Relaxed crystal structures

Ca2Gd2O5 (P63/mmc), relaxed in r2SCAN:
{"group": "P6_3/mmc", "cell": {"a": 3.762, "c": 24.568}, "sites": [["Ca", "4f", "1/3", "2/3", 0.1321], ["Gd", "2a", 0, 0, 0], ["Gd", "2b", 0, 0, 0.25], ["O", "2c", "1/3", "2/3", 0.25], ["O", "4e", 0, 0, 0.1575], ["O", "4f", "1/3", "2/3", 0.0417]]}

Ca2Gd2O5 (Cmcm), relaxed in r2SCAN:
{"group": "Cmcm", "cell": {"a": 3.326, "b": 11.192, "c": 14.115}, "sites": [["Ca", "4a", 0, 0, 0], ["Gd", "8f", 0, 0.2642, 0.1147], ["Ca", "4c", 0, 0.5143, 0.25], ["O", "4c", 0, 0.1588, 0.25], ["O", "8f", 0, 0.3551, 0.5439], ["O", "8f", 0, 0.1, 0.6448]]}

Ca2Gd2O5 (C2/m), relaxed in r2SCAN:
{"group": "C2/m", "cell": {"a": 11.518, "b": 3.441, "c": 8.585, "beta": 124.05}, "sites": [["Ca", "4i", 0.588, 0, 0.3838], ["Gd", "4i", 0.229, 0, 0.8083], ["O", "2c", 0, 0, 0.5], ["O", "4i", 0.6331, 0, 0.8739], ["O", "4i", 0.2024, 0, 0.3122]]}

Ca2Gd2O5 (P-3), relaxed in r2SCAN:
{"group": "P-3", "cell": {"a": 5.897, "c": 13.455}, "sites": [["Gd", "2d", "1/3", "2/3", 0.0365], ["Gd", "2c", 0, 0, 0.1764], ["Gd", "2d", "2/3", "1/3", 0.204], ["Ca", "6g", 0.6607, -0.0155, 0.3972], ["O", "6g", 0.3622, 0.3226, 0.0938], ["O", "6g", 0.3235, 0.0289, 0.296], ["O", "1b", 0, 0, 0.5], ["O", "2d", "1/3", "2/3", 0.5001]]}

Ca2Gd2O5 (Pbam), relaxed in r2SCAN:
{"group": "Pbam", "cell": {"a": 11.203, "b": 14.081, "c": 3.34}, "sites": [["Ca", "2a", 0, 0, 0], ["Ca", "2d", 0, 0.5, 0.5], ["Gd", "4g", 0.9835, 0.2811, 0], ["Gd", "4h", 0.2293, 0.1174, 0.5], ["Ca", "4g", 0.2543, 0.3788, 0], ["O", "4h", 0.8519, 0.0297, 0.5], ["O", "4g", 0.3709, 0.0689, 0], ["O", "4h", 0.3494, 0.2556, 0.5], ["O", "4g", 0.0998, 0.1509, 0], ["O", "4h", 0.0962, 0.3537, 0.5]]}

Ca2Gd2O5 (C2/m), relaxed in r2SCAN:
{"group": "C2/m", "cell": {"a": 14.441, "b": 3.499, "c": 31.045, "beta": 101.28}, "sites": [["Gd", "4i", 0.1927, 0, 0.0389], ["Gd", "4i", 0.4697, 0, 0.0526], ["Gd", "4i", 0.1415, 0, 0.1384], ["Gd", "4i", 0.8664, 0, 0.1453], ["Gd", "4i", 0.5417, 0, 0.2286], ["Gd", "4i", 0.8307, 0, 0.2509], ["Ca", "4i", 0.1834, 0, 0.309], ["Ca", "4i", 0.5079, 0, 0.3358], ["Ca", "4i", 0.8425, 0, 0.3724], ["Ca", "4i", 0.1716, 0, 0.4118], ["Ca", "4i", 0.5033, 0, 0.4456], ["Ca", "4i", 0.8347, 0, 0.481], ["O", "2a", 0, 0, 0], ["O", "4i", 0.3252, 0, 0.0093], ["O", "4i", 0.6305, 0, 0.0793], ["O", "4i", 0.9723, 0, 0.0971], ["O", "4i", 0.2976, 0, 0.1077], ["O", "4i", 0.7197, 0, 0.1739], ["O", "4i", 0.0315, 0, 0.184], ["O", "4i", 0.379, 0, 0.2114], ["O", "4i", 0.6891, 0, 0.2652], ["O", "4i", 0.0148, 0, 0.282], ["O", "4i", 0.3464, 0, 0.3137], ["O", "4i", 0.6762, 0, 0.3611], ["O", "4i", 0.0053, 0, 0.391], ["O", "4i", 0.3387, 0, 0.4259], ["O", "4i", 0.6686, 0, 0.4659], ["O", "2c", 0, 0, 0.5]]}

Ca2Gd2O5 (C2/m), relaxed in r2SCAN:
{"group": "C2/m", "cell": {"a": 11.198, "b": 3.338, "c": 13.75, "beta": 92.02}, "sites": [["Ca", "2a", 0, 0, 0], ["Gd", "4i", 0.2661, 0, 0.1205], ["Gd", "4i", 0.0244, 0, 0.2777], ["Ca", "4i", 0.765, 0, 0.3901], ["Ca", "2d", 0, 0.5, 0.5], ["O", "4i", 0.6511, 0, 0.0321], ["O", "4i", 0.9041, 0, 0.1466], ["O", "4i", 0.6584, 0, 0.2416], ["O", "4i", 0.408, 0, 0.3473], ["O", "4i", 0.1326, 0, 0.4427]]}

Ca2Gd2O5 (C2/m), relaxed in r2SCAN:
{"group": "C2/m", "cell": {"a": 14.499, "b": 3.498, "c": 31.677, "beta": 101.2}, "sites": [["Gd", "4i", 0.1932, 0, 0.0383], ["Gd", "4i", 0.4694, 0, 0.0513], ["Gd", "4i", 0.1388, 0, 0.1351], ["Gd", "4i", 0.8679, 0, 0.1419], ["Gd", "4i", 0.5366, 0, 0.2264], ["Ca", "4i", 0.8162, 0, 0.2345], ["Gd", "4i", 0.1893, 0, 0.308], ["Ca", "4i", 0.5015, 0, 0.335], ["Ca", "4i", 0.8466, 0, 0.3777], ["Ca", "4i", 0.1711, 0, 0.4124], ["Ca", "4i", 0.5039, 0, 0.4465], ["Ca", "4i", 0.8348, 0, 0.4823], ["O", "2a", 0, 0, 0], ["O", "4i", 0.3254, 0, 0.0092], ["O", "4i", 0.6291, 0, 0.0772], ["O", "4i", 0.9738, 0, 0.0959], ["O", "4i", 0.298, 0, 0.1046], ["O", "4i", 0.7157, 0, 0.169], ["O", "4i", 0.0348, 0, 0.183], ["O", "4i", 0.3802, 0, 0.2032], ["O", "4i", 0.689, 0, 0.2643], ["O", "4i", 0.0236, 0, 0.2827], ["O", "4i", 0.3442, 0, 0.3289], ["O", "4i", 0.6754, 0, 0.3589], ["O", "4i", 0.0082, 0, 0.3925], ["O", "4i", 0.3383, 0, 0.4306], ["O", "4i", 0.6686, 0, 0.4644], ["O", "2c", 0, 0, 0.5]]}

Ca2Gd2O5 (Cmcm), relaxed in r2SCAN:
{"group": "Cmcm", "cell": {"a": 3.297, "b": 11.236, "c": 13.958}, "sites": [["Ca", "8f", 0, 0.2622, 0.1141], ["Gd", "4a", 0, 0, 0], ["Gd", "4c", 0, 0.5126, 0.25], ["O", "4c", 0, 0.1503, 0.25], ["O", "8f", 0, 0.0886, 0.6481], ["O", "8f", 0, 0.3658, 0.5453]]}

Ca2Gd2O5 (C2/m), relaxed in r2SCAN:
{"group": "C2/m", "cell": {"a": 17.469, "b": 3.467, "c": 14.286, "beta": 115.68}, "sites": [["Ca", "4i", 0.0264, 0, 0.1833], ["Ca", "4i", 0.1821, 0, 0.8896], ["Ca", "4i", 0.3975, 0, 0.9709], ["Gd", "4i", 0.1574, 0, 0.4964], ["Gd", "4i", 0.2319, 0, 0.2545], ["Gd", "4i", 0.458, 0, 0.3556], ["O", "2a", 0, 0, 0], ["O", "4i", 0.0332, 0, 0.3431], ["O", "4i", 0.1654, 0, 0.7142], ["O", "4i", 0.2115, 0, 0.0735], ["O", "4i", 0.2441, 0, 0.4152], ["O", "4i", 0.3664, 0, 0.798], ["O", "4i", 0.4194, 0, 0.4867], ["O", "4i", 0.421, 0, 0.1473]]}
